Relaxed surfaces of SrBaI4 (P2/m)

Miller indices refer to the conventional cell with roughly a = 8.3 Å, b = 4.8 Å, c = 7.0 Å, beta = 90.3°. A slab's termination, or an adsorbate's site, needn't be the most stable one. Unless it was free, the lattice is the bulk crystal's, which may come from another functional.

A (001) slab (2 Ba, 8 I and 2 Sr atoms), relaxed in r2SCAN+rVV10:
12
Lattice="4.9028 0 0 0 8.5532 0 0 0 26.3761" pbc="T T F"
I 0 2.767 7.895
I 2.451 7.269 7.948
Sr 0 0.039 9.726
Ba 2.451 4.317 9.73
I 2.451 1.363 11.498
I 0 5.868 11.57
I 0 2.805 14.806
I 2.451 7.31 14.878
Sr 0 0.08 16.65
Ba 2.451 4.356 16.646
I 2.451 1.404 18.428
I 0 5.906 18.481
